Relaxed point defects in InSiAs (Imm2)

Each is one defect in a periodic cell, named by the atoms that it adds and removes. Nearby atoms may have rearranged, and its site needn't be the most stable one. Unless it was free, the lattice is the bulk crystal's, which may come from another functional.

One interstitial Cu atom (As16CuIn16Si16, charge -1), relaxed in r2SCAN+rVV10:
49
Lattice="8.1587 0 -5.9422 -8.1587 0 -5.9422 0 12.4255 0" pbc="T T T"
In -0.02 1.921 -11.835
As -0.004 8.203 -10.555
As 0.061 4.249 -10.545
Si -0.007 12.347 -10.217
Cu 1.511 10.348 -10.111
Si -2.05 12.397 -8.965
Si 2.074 12.399 -8.989
In 2.061 4.21 -8.851
In -1.999 4.259 -8.929
In 2.107 8.033 -8.891
In -2.016 8.217 -8.845
As -2.039 1.949 -7.629
As 2.006 1.906 -7.552
As 1.966 10.446 -7.554
As -2.235 10.502 -7.52
Si -6.104 6.221 -7.228
Si -2.019 6.192 -7.236
Si 2.052 6.164 -7.166
Si 6.147 6.205 -7.186
In -4.076 1.969 -5.986
Si -4.056 6.171 -5.974
In -0.052 1.978 -5.917
In 4.073 1.972 -5.927
Si -8.121 6.212 -5.929
Si -0.008 6.204 -5.936
Si 4.103 6.206 -5.925
In -0.133 10.482 -5.945
In 4.016 10.464 -5.897
In -4.37 10.456 -5.741
As -4.093 4.237 -4.612
As -0.001 4.265 -4.592
As 4.089 4.258 -4.589
As -4.012 8.078 -4.603
As 0.013 8.172 -4.629
As 4.126 8.156 -4.602
Si -0.015 0.01 -4.296
Si 4.096 0.023 -4.285
Si -4.038 0.092 -4.275
Si -2.04 0.089 -3.064
Si 2.036 12.423 -3.086
In -2.047 4.273 -2.958
In -1.99 8.122 -2.951
In 2.063 8.155 -2.997
In 2.037 4.242 -2.934
As -2.211 10.507 -1.773
As 2.005 1.914 -1.66
As 1.985 10.486 -1.739
As -2.039 1.975 -1.624
In -0.172 10.492 -0.202

One interstitial Cu atom (As32CuIn32Si32, charge +1), loosely relaxed in r2SCAN+rVV10:
97
Lattice="8.1587 0 -11.8843 8.1587 0 11.8843 8.1587 -12.4255 0" pbc="T T T"
Si 16.307 -12.413 -10.206
In 14.28 -8.176 -8.92
In 10.165 -4.304 -8.935
As 14.275 -10.473 -7.6
As 10.201 -1.929 -7.608
Si 10.198 -6.225 -7.225
Si 14.275 -6.225 -7.226
Si 12.237 -6.217 -5.973
In 12.239 -10.473 -5.945
In 16.306 -10.463 -5.94
In 8.117 -1.987 -5.917
In 12.238 -1.948 -5.89
As 12.236 -8.167 -4.634
As 16.31 -8.165 -4.631
As 8.162 -4.279 -4.617
As 12.237 -4.27 -4.629
Si 4.079 -0.005 -4.265
Si 8.17 0 -4.269
Si 20.397 -12.399 -4.246
Si 18.356 -12.423 -2.995
In 10.2 -8.164 -2.977
In 14.274 -8.163 -2.978
In 18.354 -8.173 -2.983
In 6.108 -4.264 -2.974
In 10.203 -4.261 -2.964
In 14.272 -4.261 -2.964
Si 6.124 -0.002 -3.016
As 10.178 -10.477 -1.676
As 14.297 -10.476 -1.677
As 18.358 -10.471 -1.66
As 10.202 -1.952 -1.66
As 14.274 -1.952 -1.66
As 6.143 -1.947 -1.665
Si 6.125 -6.221 -1.295
Si 10.202 -6.22 -1.286
Si 14.271 -6.22 -1.287
Si 18.349 -6.22 -1.296
In 12.238 -10.475 -0.068
In 4.08 -1.953 -0.068
In 8.152 -10.461 -0.005
In 16.324 -10.461 -0.005
In 20.397 -10.486 -0.007
Si 8.161 -6.216 -0.035
Si 12.237 -6.232 -0.027
Si 16.313 -6.216 -0.036
In 12.238 -1.969 0.001
In 8.171 -1.944 0.003
In 16.305 -1.944 0.002
As 8.16 -8.16 1.311
As 12.237 -8.199 1.306
As 16.313 -8.16 1.311
As 20.396 -8.186 1.316
As 4.076 -4.285 1.275
As 8.171 -4.256 1.298
As 12.236 -4.278 1.313
As 16.301 -4.257 1.297
Si 12.238 -12.392 1.704
Si 16.327 -12.413 1.678
Si 12.238 -0.01 1.682
Cu 4.083 -2.187 2.771
Si 18.36 -12.419 2.942
Si 22.434 -12.419 2.942
In 6.147 -4.303 2.949
Si 10.176 -12.371 2.95
Si 14.301 -12.37 2.95
In 10.199 -8.156 2.963
In 14.275 -8.155 2.963
In 18.353 -8.176 2.964
In 10.201 -4.264 2.967
In 14.271 -4.263 2.967
As 18.361 -10.473 4.285
As 10.19 -10.442 4.301
As 14.286 -10.441 4.301
As 10.194 -1.955 4.271
As 14.28 -1.954 4.271
As 6.117 -1.927 4.278
Si 10.199 -6.211 4.654
Si 14.275 -6.21 4.654
In 12.238 -10.457 5.942
In 16.329 -10.462 5.944
Si 8.161 -6.219 5.91
Si 12.237 -6.21 5.912
Si 16.313 -6.219 5.91
In 12.237 -1.955 5.93
In 8.2 -1.987 5.968
As 12.237 -4.255 7.248
As 12.236 -8.158 7.254
As 16.322 -8.164 7.254
As 8.154 -4.28 7.267
Si 8.148 0.001 7.616
Si 14.279 -12.423 8.89
In 14.278 -8.174 8.902
In 10.208 -4.264 8.91
Si 10.194 -0.002 8.868
As 14.276 -10.471 10.224
As 10.174 -1.947 10.219
Si 12.237 -6.268 11.826

One interstitial Cu atom (As32CuIn32Si32, atomic moments summing to 0.4 μB), loosely relaxed in r2SCAN+rVV10:
97
Lattice="8.1587 0 -11.8843 8.1587 0 11.8843 8.1587 -12.4255 0" pbc="T T T"
Si 16.343 -12.407 -10.176
Cu 10.37 -1.876 -10.095
In 14.289 -8.167 -8.926
In 10.193 -4.316 -8.898
As 14.297 -10.468 -7.614
As 10.199 -1.901 -7.552
Si 10.21 -6.241 -7.206
Si 14.283 -6.218 -7.236
In 12.262 -10.447 -5.962
Si 12.256 -6.214 -5.961
In 16.3 -10.436 -5.917
In 8.125 -1.961 -5.928
In 12.27 -1.958 -5.926
As 12.241 -8.161 -4.622
As 16.309 -8.142 -4.608
As 8.168 -4.267 -4.628
As 12.25 -4.263 -4.62
Si 12.258 -12.403 -4.287
Si 16.329 -12.414 -4.265
Si 20.414 -12.422 -4.251
Si 14.29 -12.406 -3.018
Si 18.369 -12.421 -3.004
In 10.2 -8.166 -2.967
In 14.268 -8.161 -2.955
In 18.359 -8.168 -2.965
In 6.126 -4.267 -2.979
In 10.207 -4.252 -2.969
In 14.287 -4.242 -2.957
As 10.199 -10.482 -1.677
As 14.282 -10.474 -1.654
As 18.361 -10.474 -1.658
As 6.173 -1.942 -1.684
As 10.224 -1.946 -1.66
As 14.33 -1.939 -1.631
Si 6.128 -6.205 -1.279
Si 10.201 -6.208 -1.288
Si 14.273 -6.206 -1.284
Si 18.357 -6.208 -1.289
In 4.101 -1.95 -0.097
In 8.167 -10.476 -0.009
In 12.231 -10.483 -0.015
In 16.321 -10.48 -0.002
In 20.402 -10.473 -0.001
Si 8.166 -6.206 -0.027
Si 12.237 -6.211 -0.028
Si 16.313 -6.231 -0.033
In 8.192 -1.956 0.006
In 12.267 -1.954 -0.002
In 16.414 -1.962 0.007
As 8.17 -8.165 1.304
As 12.237 -8.171 1.301
As 16.32 -8.177 1.309
As 20.404 -8.166 1.308
As 4.085 -4.253 1.303
As 8.164 -4.257 1.318
As 12.233 -4.258 1.313
As 16.307 -4.287 1.319
Si 4.045 -0.004 1.693
Si 8.156 -0.004 1.683
Si 12.241 -0.002 1.681
Si 18.358 -12.418 2.939
Si 22.442 -12.423 2.934
Si 6.108 -0.011 2.93
Si 10.187 -12.291 3.025
In 14.276 -8.171 2.959
In 18.364 -8.179 2.961
In 10.205 -8.115 2.96
In 6.122 -4.258 2.969
In 14.266 -4.265 2.972
In 10.201 -4.234 2.978
As 14.268 -10.476 4.264
As 18.364 -10.471 4.285
As 6.125 -1.955 4.28
As 14.274 -1.954 4.273
As 10.201 -1.935 4.286
As 10.213 -10.361 4.365
Si 10.204 -6.186 4.663
Si 14.282 -6.222 4.652
In 16.305 -10.452 5.918
Si 8.158 -6.206 5.911
Si 12.249 -6.211 5.913
Si 16.317 -6.217 5.916
In 8.163 -1.951 5.94
In 12.242 -1.949 5.937
In 12.278 -10.445 5.977
As 12.251 -4.258 7.247
As 16.32 -8.163 7.259
As 12.252 -8.145 7.28
As 8.151 -4.257 7.25
Si 16.31 -12.404 7.6
Si 18.364 -12.403 8.818
Si 14.294 -12.422 8.891
In 14.295 -8.162 8.932
In 10.201 -4.271 8.883
As 10.215 -1.936 10.13
As 14.282 -10.473 10.231
Si 12.241 -6.218 11.851
